Relaxed surfaces of YF3 (Pnma)

Miller indices refer to the conventional cell with roughly a = 6.4 Å, b = 6.8 Å, c = 4.4 Å. A slab's termination, or an adsorbate's site, needn't be the most stable one. Unless it was free, the lattice is the bulk crystal's, which may come from another functional.

A (010) slab (24 F and 8 Y atoms), relaxed in r2SCAN+rVV10:
32
Lattice="4.3415 0 0 0 6.3741 0 0 0 28.1106" pbc="T T F"
F 1.568 2.168 7.66
F 0.602 5.355 7.66
Y 0.351 0.796 8.917
F 3.89 3.047 8.873
Y 1.82 3.983 8.917
F 2.622 6.234 8.873
F 1.614 2.128 10.234
F 0.557 5.315 10.234
F 3.814 1.04 11.047
F 2.698 4.227 11.047
Y 2.455 2.353 12.348
Y 4.057 5.54 12.348
F 1.797 0.137 12.357
F 0.373 3.324 12.357
F 3.841 1.059 13.618
F 2.671 4.246 13.618
F 1.671 2.128 14.493
F 0.5 5.315 14.493
Y 0.285 0.834 15.763
F 3.968 3.05 15.753
Y 1.886 4.021 15.763
F 2.544 6.237 15.753
F 1.644 2.147 17.063
F 0.527 5.334 17.063
F 3.785 1.059 17.876
F 2.727 4.246 17.876
F 1.719 0.14 19.238
Y 2.522 2.391 19.194
F 0.452 3.327 19.238
Y 3.99 5.578 19.194
F 3.739 1.019 20.45
F 2.773 4.206 20.45

A (101) slab (36 F and 12 Y atoms), relaxed in r2SCAN+rVV10:
48
Lattice="6.8372 0 0 0 7.7121 0 0 0 26.5229" pbc="T T F"
F 5.128 1.144 7.74
F 5.128 4.919 8.303
F 0.36 6.633 8.508
F 3.059 6.633 8.508
Y 5.128 2.891 9.036
Y 5.128 7.021 9.184
F 0.47 3.54 9.271
F 2.949 3.54 9.271
F 3.74 1.194 9.823
F 6.516 1.194 9.823
Y 1.709 5.531 9.83
Y 1.709 1.958 10.437
F 3.854 5.69 10.691
F 6.401 5.69 10.691
F 1.709 7.439 11.061
F 5.128 3.249 11.211
F 1.709 3.967 11.601
F 5.128 7.635 11.915
F 0.434 1.636 12.253
F 2.985 1.636 12.253
Y 5.128 5.476 12.552
Y 5.128 1.881 13.037
F 0.442 6.034 13.116
F 2.977 6.034 13.116
F 3.861 3.742 13.406
F 6.395 3.742 13.406
Y 1.709 0.183 13.485
Y 1.709 4.3 13.97
F 3.852 0.428 14.27
F 6.404 0.428 14.27
F 1.709 2.141 14.608
F 5.128 5.809 14.921
F 1.709 6.527 15.312
F 5.128 2.337 15.462
F 0.436 4.086 15.832
F 2.983 4.086 15.832
Y 5.128 0.106 16.086
F 0.321 0.869 16.7
F 3.097 0.869 16.7
Y 5.128 4.245 16.693
Y 1.709 2.755 17.339
F 3.888 6.236 17.252
F 6.367 6.236 17.252
Y 1.709 6.884 17.487
F 3.778 3.143 18.015
F 6.477 3.143 18.015
F 1.709 4.857 18.22
F 1.709 0.92 18.782

A (010) slab (36 F and 12 Y atoms), relaxed in r2SCAN+rVV10 with the first 20 atoms held:
48
Lattice="4.3415 0 0 0 6.3741 0 0 0 34.9478" pbc="T T F"
F 3.832 1.058 13.623
F 2.68 4.245 13.623
F 1.661 2.129 14.487
F 0.509 5.316 14.487
Y 0.275 0.834 15.765
F 3.97 3.049 15.765
Y 1.895 4.021 15.765
F 2.542 6.236 15.765
F 1.661 2.129 17.042
F 0.509 5.316 17.042
F 3.832 1.058 17.906
F 2.68 4.245 17.906
F 1.799 0.138 19.183
Y 2.446 2.353 19.183
F 0.371 3.325 19.183
Y 4.066 5.541 19.183
F 3.832 1.058 20.461
F 2.68 4.245 20.461
F 1.661 2.129 21.324
F 0.509 5.316 21.324
F 1.568 2.168 7.66
F 0.602 5.355 7.66
Y 0.351 0.796 8.917
F 3.89 3.047 8.873
Y 1.82 3.983 8.917
F 2.622 6.234 8.873
F 1.614 2.128 10.234
F 0.557 5.315 10.234
F 3.814 1.04 11.047
F 2.698 4.227 11.047
Y 2.455 2.353 12.348
Y 4.057 5.54 12.348
F 1.797 0.137 12.357
F 0.373 3.324 12.357
Y 0.285 0.834 22.6
F 3.968 3.05 22.591
Y 1.886 4.021 22.6
F 2.544 6.237 22.591
F 1.644 2.147 23.9
F 0.527 5.334 23.9
F 3.785 1.059 24.713
F 2.727 4.246 24.713
Y 2.522 2.391 26.031
Y 3.99 5.578 26.031
F 1.719 0.14 26.075
F 0.452 3.327 26.075
F 3.739 1.019 27.287
F 2.773 4.206 27.287

A (101) slab (60 F and 20 Y atoms), relaxed in r2SCAN+rVV10 with the first 32 atoms held:
80
Lattice="6.8372 0 0 0 7.7121 0 0 0 33.6993" pbc="T T F"
F 3.85 3.727 13.436
F 6.405 3.727 13.436
Y 1.709 0.188 13.503
Y 1.709 4.354 13.958
F 3.85 0.444 14.278
F 6.405 0.444 14.278
F 1.709 2.159 14.671
F 5.128 5.786 14.826
F 1.709 6.433 15.285
F 5.128 2.349 15.44
F 0.432 4.064 15.833
F 2.987 4.064 15.833
Y 5.128 0.154 16.153
Y 5.128 4.32 16.608
F 0.432 0.781 16.675
F 2.987 0.781 16.675
F 3.85 6.171 17.024
F 6.405 6.171 17.024
Y 1.709 2.632 17.091
Y 1.709 6.798 17.546
F 3.85 2.888 17.866
F 6.405 2.888 17.866
F 1.709 4.603 18.259
F 5.128 0.518 18.415
F 1.709 1.165 18.873
F 5.128 4.793 19.029
F 0.432 6.508 19.421
F 2.987 6.508 19.421
Y 5.128 2.598 19.741
Y 5.128 6.764 20.196
F 0.432 3.225 20.263
F 2.987 3.225 20.263
F 5.128 1.158 7.753
F 5.128 4.927 8.301
F 0.36 6.651 8.506
F 3.059 6.651 8.506
Y 5.128 2.907 9.047
Y 5.128 7.033 9.19
F 0.47 3.547 9.276
F 2.948 3.547 9.276
F 3.744 1.208 9.84
F 6.512 1.208 9.84
Y 1.709 5.544 9.825
Y 1.709 1.965 10.447
F 3.853 5.691 10.677
F 6.402 5.691 10.677
F 1.709 7.451 11.058
F 5.128 3.271 11.23
F 1.709 3.978 11.609
F 5.128 7.63 11.908
F 0.443 1.642 12.27
F 2.975 1.642 12.27
Y 5.128 5.461 12.539
Y 5.128 1.869 13.045
F 0.442 6.046 13.082
F 2.976 6.046 13.082
F 3.861 0.905 20.617
F 6.395 0.905 20.617
Y 1.709 5.083 20.654
Y 1.709 1.491 21.16
F 3.862 5.31 21.43
F 6.394 5.31 21.43
F 1.709 7.034 21.791
F 5.128 2.974 22.091
F 1.709 3.681 22.469
F 5.128 7.212 22.641
F 0.435 1.261 23.023
F 2.984 1.261 23.023
Y 5.128 4.987 23.253
Y 5.128 1.407 23.874
F 0.325 5.744 23.859
F 3.093 5.744 23.859
F 3.889 3.404 24.424
F 6.367 3.404 24.424
Y 1.709 7.63 24.509
Y 1.709 4.045 24.652
F 3.779 0.301 25.193
F 6.477 0.301 25.193
F 1.709 2.025 25.398
F 1.709 5.794 25.946
